Relaxed surfaces of CaPtSi3 (I4mm)

Miller indices refer to the conventional cell with roughly a = 4.2 Å, c = 9.8 Å. A slab's termination, or an adsorbate's site, needn't be the most stable one. Unless it was free, the lattice is the bulk crystal's, which may come from another functional.

A (100) slab (4 Ca, 4 Pt and 12 Si atoms), relaxed in r2SCAN:
20
Lattice="4.2241 0 0 0 9.8508 0 0 0 21.3562" pbc="T T F"
Si 2.112 7.292 7.394
Si 0 5.936 7.494
Ca 0 0.002 7.621
Si 2.112 2.422 7.612
Pt 0 3.552 7.671
Ca 2.112 4.924 9.643
Si 0 7.259 9.581
Pt 2.112 8.418 9.595
Si 2.112 0.968 9.655
Si 0 2.342 9.661
Ca 0 -0.001 11.713
Si 0 5.894 11.702
Si 2.112 7.268 11.695
Si 2.112 2.334 11.775
Pt 0 3.493 11.761
Ca 2.112 4.927 13.735
Si 0 7.348 13.744
Pt 2.112 8.477 13.686
Si 2.112 1.01 13.862
Si 0 2.367 13.962

A (100) slab with H added as an adsorbate (8 Ca, 1 H, 8 Pt and 24 Si atoms), relaxed in r2SCAN with the first 20 atoms held:
41
Lattice="8.4482 0 0 0 9.8508 0 0 0 21.3562" pbc="T T F"
Si 2.112 7.292 6.144
Si 6.336 7.292 6.144
Si 0 5.936 6.244
Si 4.224 5.936 6.244
Ca 0 0.002 6.371
Ca 4.224 0.002 6.371
Si 2.112 2.422 6.362
Si 6.336 2.422 6.362
Pt 0 3.552 6.421
Pt 4.224 3.552 6.421
Si 0 7.259 8.331
Si 4.224 7.259 8.331
Pt 2.112 8.418 8.345
Pt 6.336 8.418 8.345
Si 2.112 0.968 8.405
Si 6.336 0.968 8.405
Si 0 2.342 8.411
Si 4.224 2.342 8.411
Ca 2.112 4.924 8.393
Ca 6.336 4.924 8.393
Si 4.224 5.899 10.441
Si 2.108 7.266 10.445
Si 6.34 7.266 10.445
Ca 0 9.831 10.441
Ca 4.224 0.008 10.466
Si 2.125 2.338 10.539
Si 6.323 2.338 10.539
Pt 0 3.473 10.545
Pt 4.224 3.501 10.506
Si 0 5.881 10.48
Pt 2.117 8.486 12.429
Pt 6.332 8.486 12.429
Ca 2.142 4.979 12.464
Ca 6.307 4.979 12.464
Si 0 7.345 12.507
Si 4.224 7.339 12.487
Si 2.153 1.013 12.631
Si 6.295 1.013 12.631
Si 0 2.308 12.685
Si 4.224 2.375 12.703
H 0 3.274 13.878

A (100) slab with H added as an adsorbate (8 Ca, 1 H, 8 Pt and 24 Si atoms), relaxed in r2SCAN with the first 20 atoms held:
41
Lattice="8.4482 0 0 0 9.8508 0 0 0 21.3562" pbc="T T F"
Si 2.112 7.292 6.144
Si 6.336 7.292 6.144
Si 0 5.936 6.244
Si 4.224 5.936 6.244
Ca 0 0.002 6.371
Ca 4.224 0.002 6.371
Si 2.112 2.422 6.362
Si 6.336 2.422 6.362
Pt 0 3.552 6.421
Pt 4.224 3.552 6.421
Si 0 7.259 8.331
Si 4.224 7.259 8.331
Pt 2.112 8.418 8.345
Pt 6.336 8.418 8.345
Si 2.112 0.968 8.405
Si 6.336 0.968 8.405
Si 0 2.342 8.411
Si 4.224 2.342 8.411
Ca 2.112 4.924 8.393
Ca 6.336 4.924 8.393
Si 0 5.892 10.398
Si 2.163 7.247 10.441
Si 6.285 7.247 10.441
Ca 0 0.033 10.459
Ca 4.224 0.036 10.458
Si 2.105 2.338 10.549
Si 6.343 2.338 10.549
Pt 0 3.503 10.505
Pt 4.224 3.474 10.51
Si 4.224 5.858 10.463
Si 4.224 7.355 12.448
Pt 2.12 8.481 12.415
Pt 6.328 8.481 12.415
Ca 2.114 4.912 12.48
Ca 6.334 4.912 12.48
Si 0 7.43 12.458
Si 2.123 1.023 12.622
Si 6.326 1.023 12.622
Si 0 2.386 12.717
Si 4.224 2.382 12.742
H 0 6.074 13.252
